Relaxed structures from a DFT study of these cases:
- solid Rh(C5H7O3)3 (C5H7O3 has SMILES COC(=O)C=C(C)[O-]); molecular crystal, 2 formula units per primitive cell, hypothetical packing copied from the Al analogue
- gaseous Rh(C5H7O3)3 (C5H7O3 has SMILES COC(=O)C=C(C)[O-]); 2 formula units per primitive cell, hypothetical packing copied from the Al analogue

They can include metastable forms, forms that only their symmetry keeps from distorting, and reference structures, such as a clean host or a free molecule. Many lattices were held, and may come from another functional.

The crystal (Rh(C5H7O3)3), relaxed in rev-vdW-DF2 with the lattice free:
{"group": "P-1", "cell": {"a": 6.108, "b": 9.99, "c": 15.063, "alpha": 90.25, "beta": 91.83, "gamma": 100.58}, "sites": [["C", "2i", 0.042, 0.9875, 0.628], ["C", "2i", 0.0987, 0.2995, 0.0347], ["C", "2i", 0.1146, 0.3814, 0.7326], ["C", "2i", 0.1951, 0.9882, 0.1573], ["C", "2i", 0.2297, 0.6635, 0.3516], ["C", "2i", 0.2426, 0.7858, 0.8945], ["C", "2i", 0.2502, 0.3355, 0.4933], ["C", "2i", 0.2612, 0.3302, 0.7928], ["C", "2i", 0.3015, 0.8392, 0.6069], ["C", "2i", 0.3901, 0.1046, 0.165], ["C", "2i", 0.4016, 0.664, 0.1065], ["C", "2i", 0.4152, 0.3026, 0.428], ["C", "2i", 0.4295, 0.8924, 0.8897], ["C", "2i", 0.4587, 0.4038, 0.8299], ["C", "2i", 0.4706, 0.8035, 0.5548], ["H", "2i", 0.0401, 0.0268, 0.1673], ["H", "2i", 0.0418, 0.9487, 0.4156], ["H", "2i", 0.0539, 0.3892, 0.0014], ["H", "2i", 0.0783, 0.0978, 0.3463], ["H", "2i", 0.1024, 0.3582, 0.4567], ["H", "2i", 0.1304, 0.048, 0.6839], ["H", "2i", 0.1661, 0.6482, 0.419], ["H", "2i", 0.1776, 0.329, 0.1], ["H", "2i", 0.1852, 0.9362, 0.0925], ["H", "2i", 0.2006, 0.2512, 0.5394], ["H", "2i", 0.2087, 0.2532, 0.9929], ["H", "2i", 0.2094, 0.9134, 0.2099], ["H", "2i", 0.212, 0.2238, 0.8114], ["H", "2i", 0.229, 0.6494, 0.129], ["H", "2i", 0.2701, 0.5681, 0.3263], ["H", "2i", 0.3241, 0.4269, 0.533], ["H", "2i", 0.3759, 0.7459, 0.3522], ["H", "2i", 0.3964, 0.6157, 0.0401], ["H", "2i", 0.4335, 0.9773, 0.9358], ["H", "2i", 0.4669, 0.7735, 0.1006], ["H", "2i", 0.4879, 0.1354, 0.5042], ["O", "2i", 0.0665, 0.7113, 0.2936], ["O", "2i", 0.0983, 0.8052, 0.9574], ["O", "2i", 0.1324, 0.5007, 0.7011], ["O", "2i", 0.1979, 0.6759, 0.8491], ["O", "2i", 0.2031, 0.9395, 0.5728], ["O", "2i", 0.2301, 0.7884, 0.6802], ["O", "2i", 0.3689, 0.1941, 0.2252], ["O", "2i", 0.4361, 0.3825, 0.3598], ["O", "2i", 0.4575, 0.4693, 0.1838], ["Rh", "2i", 0.3838, 0.6518, 0.7433]]}

A free molecule (15 C, 21 H, 9 O and 1 Rh atoms), relaxed in rev-vdW-DF2:
46
pbc="F F F"
H 3.26 -0.189 2.871
H -3.433 -2.621 0.5
H -0.311 3.436 -2.646
H 3.264 -4.223 1.222
H 2.604 -3.284 -0.171
H 1.507 -3.818 1.14
H -2.117 -1.287 -3.465
H -2.615 -2.997 -3.763
H -0.967 -2.619 -3.13
H 3.56 1.777 -3.761
H 2.702 0.294 -3.194
H 3.502 1.366 -2.004
H 1.444 2.587 3.742
H 2.488 3.156 2.429
H 3.133 1.994 3.634
H -3.39 -0.638 3.298
H -2.221 -1.918 3.665
H -3.727 -2.321 2.778
H -3.459 2.89 -1.314
H -2.389 4.183 -1.946
H -2.635 3.975 -0.182
O 2.849 -2.29 1.662
O -2.59 -2.482 -1.805
O 1.769 2.15 -2.894
O 1.117 -1.341 0.6
O -1.049 -0.988 -1.153
O 1.126 0.787 -1.233
O 0.724 1.483 1.466
O -1.27 -0.4 1.76
O -1.523 1.592 -0.129
C 2.058 -1.209 1.446
C -2.022 -1.739 -0.822
C 0.854 1.798 -1.956
C 2.406 -0.072 2.206
C -2.605 -1.916 0.451
C -0.291 2.623 -1.923
C 1.754 1.158 2.179
C -2.218 -1.27 1.623
C -1.371 2.484 -1.055
C 2.526 -3.477 0.909
C -2.027 -2.329 -3.125
C 2.958 1.336 -2.959
C 2.247 2.282 3.054
C -2.942 -1.566 2.911
C -2.527 3.449 -1.143
Rh -0.15 0.194 0.225
